Relaxed structures from a DFT study of Zn on Ge's site at the 90° Shockley partial in Ge (Fd-3m)

They can include metastable forms and reference structures, such as a clean host or a free molecule. Learned potentials proposed many of the starting structures, and made any amorphous part.

The defect in the dipole's cell (Ge575Zn, charge -2), relaxed in r2SCAN:
576
Lattice="19.6782 -19.7375 0.0104 21.9969 19.7375 -0.0297 0 0 16.0607" pbc="T T T"
Ge 20.501 -16.854 0.015
Ge 22.782 -16.019 0.013
Ge 15.719 -13.583 0.028
Ge 22.691 -13.56 0.01
Ge 18.035 -12.746 0.015
Ge 24.97 -12.693 0.007
Ge 11 -10.296 0.005
Ge 18.017 -10.276 0.012
Ge 24.946 -10.25 0.003
Ge 20.337 -9.453 0.007
Ge 20.373 -6.989 0.008
Ge 27.27 -6.99 -0.005
Ge 15.73 -6.16 0.002
Ge 22.697 -6.164 0.003
Ge 29.577 -6.186 0.018
Ge 8.613 -6.143 0.009
Ge 15.834 -3.691 0.002
Ge 22.805 -3.702 0.004
Ge 29.618 -3.74 0.029
Ge 3.828 -2.877 0.02
Ge 18.206 -2.879 0.002
Ge 25.135 -2.876 -0.005
Ge 18.523 -0.426 0.009
Ge 1.125 0.415 0.03
Ge 20.857 0.417 -0.01
Ge 7.673 2.919 -0.005
Ge 21.153 2.87 0.001
Ge 14.358 3.02 0.017
Ge 23.501 3.699 0
Ge 16.66 3.765 0.003
Ge 30.672 6.072 0.019
Ge 16.722 6.202 0.006
Ge 23.614 6.162 -0.001
Ge 33.019 6.947 0.026
Ge 19.028 7.006 -0.001
Ge 25.958 6.969 0.003
Ge 25.987 9.44 -0.002
Ge 12.159 9.461 -0.013
Ge 19.049 9.454 0.001
Ge 14.459 10.259 0.023
Ge 21.353 10.28 -0.007
Ge 28.322 10.256 0.01
Ge 21.316 12.737 -0.01
Ge 28.291 12.735 -0.005
Ge 16.721 13.513 -0.015
Ge 23.621 13.564 -0.012
Ge 23.522 16.024 -0.014
Ge 18.899 16.829 -0.017
Ge 3.491 -0.412 0.081
Ge 7.949 0.45 0.071
Ge 35.502 2.825 0.084
Ge 30.618 3.561 0.086
Ge 14.433 12.691 0.058
Ge 31.926 -2.963 0.158
Ge 13.924 0.642 0.275
Ge 32.494 -0.623 0.706
Ge 11.604 0.649 1.305
Ge 34.825 -0.601 1.728
Ge 11.043 3.002 1.841
Ge 12.197 -6.086 1.943
Ge 12.233 -3.58 1.874
Ge 24.342 0.407 1.938
Ge 8.714 7.07 1.937
Ge 17.027 -16.848 2.019
Ge 19.325 -16.023 2.022
Ge 19.226 -13.563 2.017
Ge 26.123 -13.525 1.999
Ge 14.454 -12.8 2.017
Ge 21.528 -12.736 2.014
Ge 14.507 -10.309 2.01
Ge 21.498 -10.278 2.011
Ge 28.377 -10.246 1.982
Ge 16.836 -9.46 2.019
Ge 30.69 -9.49 2.002
Ge 9.845 -9.439 2.025
Ge 23.8 -9.441 2.012
Ge 30.686 -7.071 2.01
Ge 16.877 -6.983 2.022
Ge 23.831 -6.99 2.011
Ge 9.842 -6.93 2.012
Ge 19.22 -6.167 2.017
Ge 26.139 -6.172 2.003
Ge 5.032 -3.689 2.033
Ge 19.33 -3.701 2.021
Ge 26.231 -3.721 2.005
Ge 35.224 -2.997 2.009
Ge 21.677 -2.873 2.01
Ge 28.539 -2.917 2.041
Ge 7.354 -2.825 2.043
Ge 14.677 -2.817 1.987
Ge 28.799 -0.463 1.962
Ge 21.97 -0.418 1.99
Ge 17.492 0.423 2.039
Ge 39.361 0.422 1.984
Ge 4.263 2.888 2.014
Ge 17.719 2.881 2.016
Ge 24.662 2.861 1.995
Zn 34.13 3.497 1.986
Ge 27.057 3.639 1.99
Ge 20.041 3.704 2.011
Ge 6.508 3.769 1.98
Ge 13.272 3.899 1.998
Ge 34.15 5.962 1.988
Ge 27.139 6.123 1.997
Ge 20.148 6.162 2.007
Ge 13.299 6.305 2.011
Ge 29.505 6.911 2.038
Ge 15.609 7.036 2.014
Ge 22.469 6.992 2.005
Ge 29.514 9.417 2.014
Ge 15.612 9.464 2.026
Ge 22.502 9.455 2.004
Ge 17.905 10.282 2.009
Ge 24.825 10.277 2.002
Ge 17.865 12.725 2.007
Ge 24.796 12.745 2
Ge 20.154 13.553 2
Ge 27.117 13.579 2.002
Ge 20.052 16.001 1.992
Ge 22.329 16.849 1.991
Ge 22.008 19.311 2
Ge 32.972 -6.271 2.103
Ge 15.178 -0.386 2.085
Ge 4.667 0.436 2.087
Ge 31.773 2.745 2.124
Ge 32.961 -3.847 2.162
Ge 7.081 -0.354 2.196
Ge 31.063 0.382 2.406
Ge 11.74 -0.357 3.609
Ge 35.787 0.394 3.842
Ge 11.129 -2.766 3.909
Ge 38.174 -0.445 3.936
Ge 27.661 0.383 3.939
Ge 35.46 2.857 3.901
Ge 9.886 3.856 3.862
Ge 9.872 6.28 3.921
Ge 20.509 -16.849 4.028
Ge 22.788 -16.011 4.03
Ge 15.712 -13.602 4.002
Ge 22.687 -13.559 4.022
Ge 18.03 -12.759 4.02
Ge 24.974 -12.728 4.016
Ge 11 -10.308 4.036
Ge 18.017 -10.29 4.018
Ge 24.937 -10.284 4.015
Ge 20.337 -9.463 4.019
Ge 27.23 -9.464 3.998
Ge 13.331 -9.434 4.004
Ge 20.375 -7 4.018
Ge 27.235 -7.037 4.009
Ge 13.35 -6.93 3.986
Ge 29.544 -6.302 4.013
Ge 22.694 -6.167 4.017
Ge 8.683 -6.056 4.031
Ge 15.711 -6.132 4.026
Ge 29.573 -3.897 4.025
Ge 36.334 -3.767 4.04
Ge 15.788 -3.65 4.035
Ge 22.802 -3.709 4.014
Ge 8.668 -3.534 4.023
Ge 3.798 -2.887 4.03
Ge 18.183 -2.863 4.03
Ge 25.122 -2.883 4.009
Ge 3.472 -0.422 4.036
Ge 25.351 -0.426 3.987
Ge 1.145 0.424 4.009
Ge 20.874 0.416 4.034
Ge 28.161 2.817 4.048
Ge 14.294 2.909 3.982
Ge 21.166 2.871 4.015
Ge 7.622 3.018 4.014
Ge 16.606 3.712 4.018
Ge 23.515 3.696 4.003
Ge 37.784 3.659 4.004
Ge 16.699 6.166 4.02
Ge 23.626 6.164 4.007
Ge 33.02 6.929 3.971
Ge 19.01 6.983 4.013
Ge 25.973 6.975 4.001
Ge 12.16 7.075 4.015
Ge 19.038 9.435 4.011
Ge 12.153 9.494 4.022
Ge 26.006 9.456 4.004
Ge 14.467 10.249 4.041
Ge 21.342 10.268 4.012
Ge 28.347 10.29 4.012
Ge 21.306 12.725 4.009
Ge 28.339 12.788 4.005
Ge 16.72 13.529 4.024
Ge 23.609 13.553 4.005
Ge 23.501 16.011 3.998
Ge 18.905 16.846 3.998
Ge 18.502 -0.41 4.087
Ge 14.035 0.446 4.064
Ge 30.6 3.55 4.112
Ge 30.665 6.064 4.076
Ge 14.45 12.67 4.075
Ge 31.801 -2.995 4.182
Ge 8.05 0.629 4.299
Ge 31.238 -0.64 4.702
Ge 10.359 0.642 5.342
Ge 28.922 -0.643 5.747
Ge 34.899 -0.449 5.939
Ge 39.352 0.412 5.938
Ge 10.922 2.983 5.87
Ge 17.028 -16.859 6.025
Ge 19.326 -16.031 6.041
Ge 19.218 -13.57 6.029
Ge 26.121 -13.509 6.038
Ge 14.544 -12.755 6.015
Ge 21.522 -12.744 6.031
Ge 14.522 -10.275 6.009
Ge 21.49 -10.286 6.029
Ge 28.384 -10.257 6.001
Ge 16.854 -9.453 6.023
Ge 23.793 -9.458 6.022
Ge 30.684 -9.458 6.038
Ge 9.838 -9.437 6.037
Ge 16.888 -6.983 6.022
Ge 23.816 -7.01 6.025
Ge 30.68 -7.038 6.045
Ge 9.84 -6.935 6.038
Ge 19.229 -6.169 6.024
Ge 26.121 -6.203 6.017
Ge 12.191 -6.093 6.009
Ge 26.184 -3.767 6.02
Ge 5.015 -3.711 6.027
Ge 19.341 -3.707 6.024
Ge 12.22 -3.589 5.985
Ge 28.487 -3.02 6.007
Ge 21.688 -2.875 6.023
Ge 35.17 -2.916 6.028
Ge 7.316 -2.821 6.019
Ge 21.985 -0.422 6.036
Ge 24.318 0.421 6.016
Ge 4.269 2.901 6.027
Ge 17.705 2.874 6.029
Ge 24.629 2.875 6.027
Ge 34.353 3.644 5.997
Ge 13.232 3.745 5.998
Ge 20.037 3.697 6.02
Ge 26.998 3.682 6.024
Ge 6.519 3.793 6.042
Ge 34.22 6.125 5.994
Ge 13.267 6.19 6.006
Ge 20.145 6.159 6.02
Ge 27.117 6.153 6.023
Ge 8.73 7.048 5.956
Ge 15.574 6.992 6.029
Ge 22.471 6.981 6.016
Ge 29.476 6.952 6.042
Ge 15.594 9.432 6.045
Ge 22.502 9.444 6.016
Ge 29.501 9.444 6.029
Ge 17.897 10.249 6.02
Ge 24.825 10.263 6.013
Ge 17.869 12.691 6.015
Ge 24.79 12.731 6.01
Ge 20.15 13.555 6.015
Ge 27.109 13.56 6.011
Ge 20.057 16.012 6.01
Ge 22.338 16.852 6.008
Ge 22.036 19.32 5.983
Ge 32.979 -6.263 6.088
Ge 32.953 -3.842 6.14
Ge 14.632 -2.815 6.068
Ge 6.802 -0.383 6.128
Ge 4.499 0.433 6.067
Ge 17.321 0.429 6.096
Ge 32.005 2.816 6.114
Ge 14.894 -0.347 6.203
Ge 32.618 0.398 6.419
Ge 10.228 -0.389 7.62
Ge 10.85 -2.802 7.916
Ge 27.953 0.345 7.851
Ge 36.035 0.386 7.919
Ge 9.89 3.844 7.911
Ge 20.511 -16.853 8.047
Ge 22.79 -16.017 8.045
Ge 15.727 -13.572 8.035
Ge 22.693 -13.558 8.038
Ge 18.046 -12.743 8.041
Ge 24.972 -12.692 8.037
Ge 11.005 -10.304 8.044
Ge 18.017 -10.275 8.038
Ge 24.947 -10.249 8.034
Ge 13.343 -9.462 8.021
Ge 20.339 -9.453 8.037
Ge 27.249 -9.43 8.009
Ge 13.375 -6.972 8
Ge 20.373 -6.989 8.038
Ge 27.27 -6.99 8.025
Ge 15.729 -6.163 8.032
Ge 22.698 -6.163 8.034
Ge 29.577 -6.188 8.048
Ge 8.611 -6.139 8.041
Ge 36.321 -3.795 8.009
Ge 8.525 -3.664 8.03
Ge 15.832 -3.692 8.033
Ge 22.806 -3.701 8.035
Ge 18.205 -2.881 8.033
Ge 25.138 -2.875 8.026
Ge 18.521 -0.427 8.041
Ge 25.525 -0.431 7.959
Ge 38.34 -0.43 7.981
Ge 20.855 0.417 8.021
Ge 28.215 2.815 7.984
Ge 35.512 2.825 8.031
Ge 7.675 2.92 8.024
Ge 21.149 2.87 8.034
Ge 14.356 3.021 8.047
Ge 23.495 3.7 8.034
Ge 37.824 3.697 8.02
Ge 16.659 3.766 8.033
Ge 30.655 6.083 8.041
Ge 16.721 6.202 8.037
Ge 23.612 6.162 8.03
Ge 9.865 6.266 7.965
Ge 33.007 6.926 8.008
Ge 12.164 7.04 8.009
Ge 19.027 7.007 8.029
Ge 25.956 6.971 8.031
Ge 25.985 9.441 8.029
Ge 12.16 9.461 8.017
Ge 19.048 9.454 8.031
Ge 21.353 10.281 8.024
Ge 28.32 10.256 8.038
Ge 21.315 12.738 8.022
Ge 28.291 12.736 8.026
Ge 16.722 13.509 8.015
Ge 23.62 13.564 8.019
Ge 23.522 16.025 8.017
Ge 18.893 16.839 8.013
Ge 29.614 -3.742 8.056
Ge 3.828 -2.877 8.051
Ge 3.494 -0.412 8.113
Ge 1.129 0.416 8.061
Ge 7.95 0.451 8.101
Ge 30.636 3.577 8.058
Ge 14.459 10.259 8.054
Ge 14.433 12.691 8.087
Ge 31.924 -2.978 8.183
Ge 13.923 0.642 8.305
Ge 32.488 -0.633 8.703
Ge 11.603 0.651 9.335
Ge 34.798 -0.626 9.753
Ge 12.231 -3.58 9.905
Ge 11.043 3.003 9.872
Ge 19.23 -13.559 10.047
Ge 26.124 -13.524 10.029
Ge 14.503 -12.806 10.048
Ge 21.533 -12.733 10.044
Ge 14.497 -10.306 10.04
Ge 21.501 -10.275 10.041
Ge 28.378 -10.245 10.013
Ge 16.836 -9.469 10.049
Ge 30.691 -9.49 10.033
Ge 23.804 -9.438 10.043
Ge 30.685 -7.071 10.04
Ge 23.835 -6.986 10.041
Ge 9.842 -6.93 10.042
Ge 19.217 -6.172 10.048
Ge 26.145 -6.166 10.034
Ge 12.196 -6.086 9.973
Ge 26.24 -3.712 10.036
Ge 35.222 -3.016 10.039
Ge 21.676 -2.875 10.04
Ge 14.676 -2.818 10.018
Ge 21.969 -0.42 10.021
Ge 28.814 -0.445 9.992
Ge 24.343 0.406 9.969
Ge 39.364 0.421 10.016
Ge 4.271 2.889 10.044
Ge 17.715 2.881 10.046
Ge 24.662 2.86 10.025
Ge 34.18 3.524 10.031
Ge 27.06 3.641 10.021
Ge 20.035 3.705 10.041
Ge 6.514 3.771 10.01
Ge 13.271 3.9 10.028
Ge 34.154 6.048 10.023
Ge 27.134 6.125 10.027
Ge 20.146 6.162 10.037
Ge 13.299 6.305 10.041
Ge 15.609 7.037 10.045
Ge 22.467 6.993 10.035
Ge 8.716 7.071 9.968
Ge 29.51 9.42 10.045
Ge 22.501 9.455 10.034
Ge 17.905 10.281 10.039
Ge 24.823 10.279 10.033
Ge 17.866 12.724 10.037
Ge 24.795 12.746 10.03
Ge 20.153 13.557 10.03
Ge 27.117 13.579 10.033
Ge 20.049 16.009 10.021
Ge 22.328 16.849 10.022
Ge 22.014 19.312 10.031
Ge 17.043 -16.85 10.051
Ge 19.34 -16.017 10.053
Ge 9.842 -9.442 10.055
Ge 16.872 -6.988 10.052
Ge 32.972 -6.274 10.133
Ge 5.033 -3.689 10.064
Ge 19.327 -3.704 10.051
Ge 28.552 -2.907 10.073
Ge 7.353 -2.821 10.073
Ge 15.176 -0.386 10.115
Ge 4.671 0.437 10.117
Ge 17.489 0.423 10.069
Ge 31.714 2.769 10.147
Ge 29.5 6.914 10.069
Ge 15.612 9.464 10.056
Ge 32.955 -3.85 10.194
Ge 7.083 -0.351 10.226
Ge 31.11 0.356 10.449
Ge 11.74 -0.356 11.639
Ge 11.129 -2.764 11.94
Ge 35.754 0.358 11.862
Ge 9.888 3.857 11.893
Ge 24.976 -12.726 12.047
Ge 24.939 -10.282 12.045
Ge 20.339 -9.463 12.05
Ge 27.231 -9.462 12.028
Ge 13.333 -9.436 12.042
Ge 20.375 -7 12.049
Ge 27.236 -7.035 12.04
Ge 13.348 -6.93 12.016
Ge 29.546 -6.301 12.045
Ge 22.695 -6.166 12.047
Ge 22.803 -3.709 12.044
Ge 25.125 -2.883 12.039
Ge 25.355 -0.425 12.016
Ge 38.172 -0.432 11.968
Ge 1.15 0.425 12.039
Ge 27.67 0.385 11.972
Ge 35.476 2.831 12.015
Ge 14.292 2.909 12.012
Ge 21.162 2.871 12.042
Ge 7.623 3.018 12.046
Ge 16.604 3.712 12.049
Ge 23.511 3.697 12.031
Ge 37.808 3.675 12.022
Ge 23.625 6.164 12.036
Ge 9.873 6.28 11.952
Ge 19.009 6.983 12.043
Ge 25.972 6.976 12.033
Ge 12.16 7.075 12.046
Ge 19.038 9.435 12.042
Ge 26.004 9.457 12.034
Ge 21.342 10.269 12.042
Ge 28.344 10.29 12.045
Ge 21.306 12.726 12.037
Ge 28.338 12.789 12.035
Ge 23.609 13.553 12.035
Ge 23.502 16.011 12.029
Ge 18.899 16.852 12.029
Ge 20.52 -16.849 12.057
Ge 22.796 -16.009 12.058
Ge 15.719 -13.591 12.057
Ge 22.689 -13.558 12.054
Ge 18.041 -12.757 12.054
Ge 11.004 -10.31 12.06
Ge 18.017 -10.289 12.053
Ge 8.681 -6.051 12.059
Ge 15.711 -6.134 12.058
Ge 29.574 -3.895 12.059
Ge 36.333 -3.772 12.074
Ge 15.787 -3.651 12.065
Ge 8.667 -3.531 12.051
Ge 3.799 -2.887 12.06
Ge 18.181 -2.865 12.06
Ge 3.476 -0.422 12.064
Ge 18.5 -0.411 12.116
Ge 14.034 0.447 12.094
Ge 20.872 0.415 12.063
Ge 28.173 2.817 12.07
Ge 30.649 6.075 12.115
Ge 16.699 6.166 12.051
Ge 33.007 6.915 12.053
Ge 12.154 9.494 12.053
Ge 14.467 10.249 12.072
Ge 14.449 12.671 12.107
Ge 16.72 13.525 12.054
Ge 31.803 -2.995 12.218
Ge 30.626 3.568 12.198
Ge 8.051 0.629 12.33
Ge 31.248 -0.639 12.762
Ge 10.36 0.641 13.373
Ge 28.921 -0.639 13.786
Ge 10.922 2.983 13.902
Ge 14.522 -10.274 14.048
Ge 28.384 -10.257 14.031
Ge 26.122 -6.202 14.048
Ge 12.191 -6.092 14.04
Ge 12.219 -3.589 14.014
Ge 28.489 -3.018 14.041
Ge 7.316 -2.821 14.049
Ge 34.9 -0.456 13.989
Ge 24.318 0.422 14.044
Ge 39.352 0.411 13.976
Ge 24.63 2.875 14.048
Ge 13.232 3.745 14.029
Ge 20.037 3.697 14.05
Ge 27 3.682 14.05
Ge 13.267 6.19 14.037
Ge 8.73 7.048 13.987
Ge 22.471 6.981 14.046
Ge 22.502 9.444 14.046
Ge 24.825 10.263 14.045
Ge 17.869 12.691 14.048
Ge 24.79 12.731 14.04
Ge 20.15 13.555 14.042
Ge 27.109 13.56 14.041
Ge 20.057 16.011 14.038
Ge 22.339 16.852 14.037
Ge 22.037 19.319 14.009
Ge 17.028 -16.859 14.067
Ge 19.326 -16.031 14.058
Ge 19.219 -13.57 14.068
Ge 26.121 -13.509 14.069
Ge 14.545 -12.754 14.069
Ge 21.523 -12.743 14.063
Ge 21.49 -10.286 14.061
Ge 16.854 -9.453 14.058
Ge 23.793 -9.457 14.052
Ge 30.684 -9.458 14.068
Ge 9.837 -9.435 14.065
Ge 16.888 -6.983 14.053
Ge 23.817 -7.009 14.056
Ge 30.68 -7.038 14.077
Ge 9.839 -6.934 14.059
Ge 32.978 -6.262 14.121
Ge 19.229 -6.169 14.055
Ge 26.185 -3.765 14.052
Ge 5.015 -3.711 14.057
Ge 19.341 -3.707 14.054
Ge 21.688 -2.875 14.053
Ge 35.17 -2.92 14.058
Ge 14.632 -2.815 14.098
Ge 21.985 -0.422 14.063
Ge 4.499 0.433 14.097
Ge 17.32 0.429 14.126
Ge 4.27 2.901 14.058
Ge 17.705 2.874 14.059
Ge 34.361 3.647 14.088
Ge 6.519 3.793 14.073
Ge 34.221 6.127 14.065
Ge 20.145 6.159 14.05
Ge 27.117 6.152 14.052
Ge 15.574 6.992 14.06
Ge 29.477 6.953 14.095
Ge 15.594 9.432 14.076
Ge 29.501 9.444 14.06
Ge 17.897 10.249 14.051
Ge 32.952 -3.841 14.179
Ge 6.802 -0.383 14.158
Ge 14.894 -0.347 14.233
Ge 32.011 2.821 14.199
Ge 32.625 0.399 14.481
Ge 10.228 -0.39 15.651
Ge 10.85 -2.803 15.946
Ge 27.943 0.348 15.888
Ge 36.06 0.408 15.936
Ge 9.889 3.844 15.943
Ge 27.248 -9.431 16.039
Ge 13.376 -6.971 16.03
Ge 36.322 -3.791 16.044
Ge 25.521 -0.431 15.988
Ge 38.34 -0.447 16.013
Ge 28.209 2.818 16.007
Ge 37.8 3.68 16.036
Ge 9.865 6.265 15.996
Ge 12.164 7.04 16.04
Ge 13.341 -9.459 16.059
Ge 8.526 -3.667 16.058
